Relaxed structures from a DFT study of F at the Σ11 (113)[1-10] symmetric tilt grain boundary in fcc Cu

They can include metastable forms and reference structures, such as a clean host or a free molecule. Learned potentials proposed many of the starting structures, and made any amorphous part.

A bicrystal and its third vector (Cu175F), relaxed in r2SCAN:
176
Lattice="5.0567 -8.3857 -0.0007 5.0567 8.3857 0.0012 0.0011 0.0026 23.9962" pbc="T T T"
Cu 5.699 -6.27 -0.001
Cu 1.905 -2.08 0
Cu 4.435 -2.079 -0.001
Cu 6.962 -2.078 0.001
Cu 3.168 2.115 0
Cu 5.696 2.114 0
Cu 8.227 2.114 0
Cu 4.432 6.307 0.001
Cu 3.171 -3.997 1.193
Cu 5.698 -3.997 1.194
Cu 1.905 0.196 1.196
Cu 4.433 0.197 1.195
Cu 6.962 0.197 1.196
Cu 9.491 0.196 1.195
Cu 3.169 4.389 1.195
Cu 5.696 4.389 1.195
Cu 4.436 -5.914 2.202
Cu 3.17 -1.72 2.202
Cu 5.698 -1.72 2.203
Cu 8.228 -1.72 2.203
Cu 1.906 2.472 2.205
Cu 4.433 2.472 2.204
Cu 6.963 2.472 2.202
Cu 5.699 6.665 2.203
Cu 4.435 -3.624 3.325
Cu 6.964 -3.623 3.323
Cu 0.644 0.57 3.329
Cu 3.17 0.57 3.329
Cu 5.698 0.569 3.328
Cu 8.229 0.57 3.328
Cu 4.436 4.762 3.325
Cu 6.964 4.763 3.328
Cu 5.703 -5.533 4.372
Cu 1.908 -1.341 4.372
Cu 4.436 -1.342 4.37
Cu 6.965 -1.343 4.37
Cu 3.172 2.853 4.373
Cu 5.701 2.85 4.372
Cu 8.229 2.85 4.372
Cu 4.438 7.043 4.372
Cu 3.176 -3.242 5.472
Cu 5.704 -3.243 5.467
Cu 6.966 0.948 5.469
Cu 1.91 0.953 5.476
Cu 4.435 0.95 5.473
Cu 9.498 0.95 5.473
Cu 3.173 5.143 5.467
Cu 5.701 5.143 5.473
Cu 4.437 -5.156 6.521
Cu 6.968 -5.149 6.535
Cu 0.647 -0.959 6.528
Cu 3.176 -0.959 6.528
Cu 5.706 -0.961 6.523
Cu 8.231 -0.96 6.523
Cu 4.443 3.23 6.523
Cu 6.968 3.232 6.529
Cu 5.707 -7.052 7.636
Cu 1.913 -2.863 7.628
Cu 4.446 -2.867 7.625
Cu 6.971 -2.867 7.63
Cu 3.174 1.334 7.637
Cu 5.706 1.327 7.627
Cu 8.232 1.327 7.627
Cu 4.438 5.518 7.626
Cu 3.179 -4.773 8.67
Cu 5.706 -4.776 8.674
Cu 1.913 -0.583 8.67
Cu 4.44 -0.579 8.667
Cu 6.97 -0.59 8.676
Cu 9.499 -0.58 8.669
Cu 3.179 3.609 8.676
Cu 5.706 3.611 8.671
Cu 4.453 -6.671 9.796
Cu 3.177 -2.481 9.801
Cu 5.677 -2.471 9.776
Cu 8.265 -2.474 9.778
Cu 1.915 1.741 9.818
Cu 4.433 1.714 9.797
Cu 6.971 1.705 9.791
Cu 5.709 5.904 9.802
Cu 4.419 -4.41 10.798
Cu 0.66 -0.201 10.801
Cu 3.167 -0.2 10.801
Cu 5.696 -0.2 10.799
Cu 8.245 -0.2 10.799
Cu 4.471 3.974 10.798
Cu 6.973 3.987 10.803
F 6.97 -3.899 11.09
Cu 5.682 -6.373 12.007
Cu 1.919 -2.123 12.002
Cu 4.428 -2.105 12.005
Cu 6.976 -1.983 12.045
Cu 3.213 2.012 12.008
Cu 5.717 2.076 11.997
Cu 8.234 2.077 11.997
Cu 4.467 6.278 12.004
Cu 6.975 -4.437 13.111
Cu 4.428 -4.404 13.191
Cu 0.665 -0.213 13.204
Cu 3.177 -0.212 13.205
Cu 5.701 -0.193 13.201
Cu 8.255 -0.193 13.2
Cu 4.465 3.98 13.192
Cu 6.975 3.989 13.199
Cu 4.445 -6.674 14.206
Cu 3.18 -2.484 14.207
Cu 5.711 -2.492 14.189
Cu 8.237 -2.493 14.189
Cu 1.919 1.718 14.188
Cu 4.451 1.712 14.208
Cu 6.976 1.716 14.204
Cu 5.711 5.902 14.208
Cu 3.179 -4.771 15.332
Cu 5.719 -4.765 15.29
Cu 1.918 -0.575 15.332
Cu 4.447 -0.579 15.329
Cu 6.974 -0.582 15.325
Cu 9.502 -0.579 15.33
Cu 3.172 3.621 15.291
Cu 5.712 3.615 15.333
Cu 5.711 -7.048 16.367
Cu 1.915 -2.858 16.373
Cu 4.448 -2.86 16.369
Cu 6.972 -2.857 16.367
Cu 3.177 1.338 16.368
Cu 5.709 1.334 16.372
Cu 8.236 1.334 16.371
Cu 4.438 5.526 16.369
Cu 4.45 -5.148 17.458
Cu 6.971 -5.144 17.457
Cu 0.649 -0.957 17.471
Cu 3.179 -0.957 17.472
Cu 5.708 -0.957 17.471
Cu 8.234 -0.958 17.471
Cu 4.435 3.238 17.459
Cu 6.971 3.234 17.475
Cu 3.178 -3.241 18.524
Cu 5.706 -3.239 18.526
Cu 1.912 0.955 18.524
Cu 4.44 0.954 18.523
Cu 6.97 0.952 18.525
Cu 9.498 0.954 18.524
Cu 3.175 5.146 18.527
Cu 5.702 5.144 18.525
Cu 5.705 -5.53 19.619
Cu 1.911 -1.338 19.625
Cu 4.44 -1.339 19.625
Cu 6.968 -1.338 19.626
Cu 3.174 2.856 19.62
Cu 5.699 2.854 19.622
Cu 8.237 2.854 19.622
Cu 4.44 7.047 19.627
Cu 4.439 -3.619 20.67
Cu 6.966 -3.62 20.67
Cu 0.645 0.574 20.669
Cu 3.174 0.574 20.669
Cu 5.702 0.574 20.669
Cu 8.231 0.574 20.669
Cu 4.436 4.766 20.67
Cu 6.966 4.766 20.669
Cu 4.439 -5.909 21.792
Cu 3.173 -1.716 21.794
Cu 5.702 -1.716 21.794
Cu 8.229 -1.716 21.794
Cu 1.908 2.477 21.791
Cu 4.435 2.477 21.793
Cu 6.965 2.478 21.79
Cu 5.701 6.669 21.795
Cu 3.173 -3.993 22.799
Cu 5.701 -3.992 22.801
Cu 1.907 0.202 22.802
Cu 4.436 0.202 22.801
Cu 6.964 0.202 22.801
Cu 9.492 0.202 22.801
Cu 3.17 4.394 22.802
Cu 5.698 4.393 22.801

A bicrystal and its third vector (Cu65F), relaxed in r2SCAN:
66
Lattice="3.7926 -4.1928 -0.0034 3.7926 4.1928 0.0033 -0.0004 0.0192 24.0522" pbc="T T T"
Cu 1.903 -2.073 -0.001
Cu 4.43 -2.072 -0.002
Cu 3.168 2.121 0.001
Cu 1.902 0.202 1.193
Cu 4.433 0.204 1.2
Cu 6.957 0.204 1.2
Cu 3.167 -1.713 2.209
Cu 5.695 -1.714 2.204
Cu 4.431 2.48 2.212
Cu 0.641 0.576 3.334
Cu 3.164 0.576 3.334
Cu 5.695 0.576 3.339
Cu 1.902 -1.334 4.381
Cu 4.433 -1.334 4.382
Cu 3.164 2.859 4.385
Cu 3.168 -3.235 5.481
Cu 1.902 0.961 5.491
Cu 4.43 0.958 5.484
Cu 3.163 -0.955 6.537
Cu 5.695 -0.954 6.55
Cu 4.434 3.238 6.54
Cu 4.432 -2.859 7.652
Cu 3.166 1.334 7.655
Cu 5.695 1.326 7.652
Cu 1.902 -0.582 8.69
Cu 4.436 -0.574 8.693
Cu 6.954 -0.574 8.693
Cu 3.204 -2.45 9.798
Cu 1.903 1.739 9.849
Cu 4.394 1.743 9.802
Cu 0.649 -0.192 10.814
Cu 3.156 -0.192 10.814
F 5.696 0.301 11.128
Cu 4.421 -2.132 12.031
Cu 3.177 2.061 12.034
Cu 1.903 -1.959 12.07
Cu 0.64 -0.181 13.233
Cu 3.165 -0.181 13.233
Cu 5.695 -0.196 13.16
Cu 3.166 -2.459 14.229
Cu 1.902 1.745 14.224
Cu 4.431 1.734 14.233
Cu 4.442 -0.541 15.333
Cu 6.948 -0.541 15.333
Cu 1.902 -0.549 15.368
Cu 4.43 -2.825 16.4
Cu 3.167 1.368 16.404
Cu 5.695 1.371 16.412
Cu 3.175 -0.921 17.5
Cu 5.695 -0.922 17.498
Cu 4.422 3.272 17.503
Cu 3.165 -3.203 18.565
Cu 1.902 0.988 18.567
Cu 4.431 0.99 18.569
Cu 1.902 -1.299 19.658
Cu 4.433 -1.301 19.666
Cu 3.164 2.892 19.67
Cu 0.637 0.612 20.72
Cu 3.167 0.612 20.72
Cu 5.695 0.611 20.718
Cu 3.165 -1.676 21.84
Cu 5.695 -1.677 21.844
Cu 4.432 2.517 21.843
Cu 1.902 0.242 22.855
Cu 4.433 0.242 22.857
Cu 6.957 0.242 22.857

A bicrystal and its third vector (Cu66), relaxed in r2SCAN:
66
Lattice="3.7926 -4.1928 0 3.7926 4.1928 0 0 0 24.0872" pbc="T T T"
Cu 1.896 -2.067 0
Cu 4.425 -2.067 0
Cu 3.16 2.126 0
Cu 1.896 0.206 1.197
Cu 4.425 0.206 1.197
Cu 6.953 0.206 1.197
Cu 3.16 -1.712 2.21
Cu 5.689 -1.712 2.21
Cu 4.425 2.481 2.21
Cu 0.632 0.577 3.337
Cu 3.16 0.577 3.337
Cu 5.689 0.577 3.337
Cu 1.896 -1.335 4.387
Cu 4.425 -1.335 4.387
Cu 3.16 2.858 4.387
Cu 3.16 -3.238 5.491
Cu 1.896 0.955 5.491
Cu 4.425 0.955 5.491
Cu 3.16 -0.955 6.553
Cu 5.689 -0.955 6.553
Cu 4.425 3.238 6.553
Cu 4.425 -2.858 7.656
Cu 3.16 1.335 7.656
Cu 5.689 1.335 7.656
Cu 1.896 -0.577 8.706
Cu 4.425 -0.577 8.706
Cu 6.953 -0.577 8.706
Cu 3.16 -2.481 9.833
Cu 1.896 1.712 9.833
Cu 4.425 1.712 9.833
Cu 0.632 -0.206 10.846
Cu 3.16 -0.206 10.846
Cu 5.689 -0.206 10.846
Cu 4.425 -2.126 12.044
Cu 3.16 2.067 12.044
Cu 5.689 2.067 12.044
Cu 0.632 -0.206 13.241
Cu 3.16 -0.206 13.241
Cu 5.689 -0.206 13.241
Cu 3.16 -2.481 14.254
Cu 1.896 1.712 14.254
Cu 4.425 1.712 14.254
Cu 1.896 -0.577 15.381
Cu 4.425 -0.577 15.381
Cu 6.953 -0.577 15.381
Cu 4.425 -2.858 16.431
Cu 3.16 1.335 16.431
Cu 5.689 1.335 16.431
Cu 3.16 -0.955 17.535
Cu 5.689 -0.955 17.535
Cu 4.425 3.238 17.535
Cu 3.16 -3.238 18.596
Cu 1.896 0.955 18.596
Cu 4.425 0.955 18.596
Cu 1.896 -1.335 19.7
Cu 4.425 -1.335 19.7
Cu 3.16 2.858 19.7
Cu 0.632 0.577 20.75
Cu 3.16 0.577 20.75
Cu 5.689 0.577 20.75
Cu 3.16 -1.712 21.877
Cu 5.689 -1.712 21.877
Cu 4.425 2.481 21.877
Cu 1.896 0.206 22.89
Cu 4.425 0.206 22.89
Cu 6.953 0.206 22.89

A bicrystal and its third vector (Cu43F), relaxed in r2SCAN:
44
Lattice="5.0567 0 -0.0022 -1.2642 4.1928 0.0032 -0.0103 0.0153 23.9633" pbc="T T T"
Cu 0.644 2.105 0.006
Cu 3.175 2.105 0.002
Cu 1.915 0.188 1.196
Cu 4.445 0.189 1.194
Cu -0.615 2.466 2.208
Cu 1.914 2.467 2.204
Cu 0.649 0.567 3.323
Cu 3.179 0.567 3.326
Cu 0.65 2.853 4.372
Cu 3.176 2.854 4.374
Cu 1.913 0.959 5.464
Cu 4.443 0.957 5.47
Cu -0.613 3.237 6.517
Cu 1.913 3.241 6.531
Cu 0.65 1.326 7.628
Cu 3.176 1.331 7.632
Cu 0.652 3.618 8.664
Cu 3.181 3.607 8.676
Cu 4.464 1.736 9.78
Cu 1.882 1.762 9.776
Cu -0.598 3.99 10.774
F 3.091 0.325 11.063
Cu 0.602 2.07 11.997
Cu 3.179 2.207 12.028
Cu 1.868 4.006 13.124
Cu -0.65 4.011 13.188
Cu 1.877 1.74 14.16
Cu 4.406 1.739 14.192
Cu 3.128 3.649 15.284
Cu 0.625 3.654 15.291
Cu 0.615 1.367 16.344
Cu 3.142 1.372 16.349
Cu -0.65 3.271 17.43
Cu 1.879 3.267 17.441
Cu 1.88 0.98 18.497
Cu 4.409 0.98 18.498
Cu 0.614 2.879 19.591
Cu 3.148 2.878 19.594
Cu 0.618 0.594 20.638
Cu 3.147 0.593 20.639
Cu -0.643 2.493 21.764
Cu 1.882 2.496 21.761
Cu 1.88 0.22 22.769
Cu 4.413 0.217 22.768
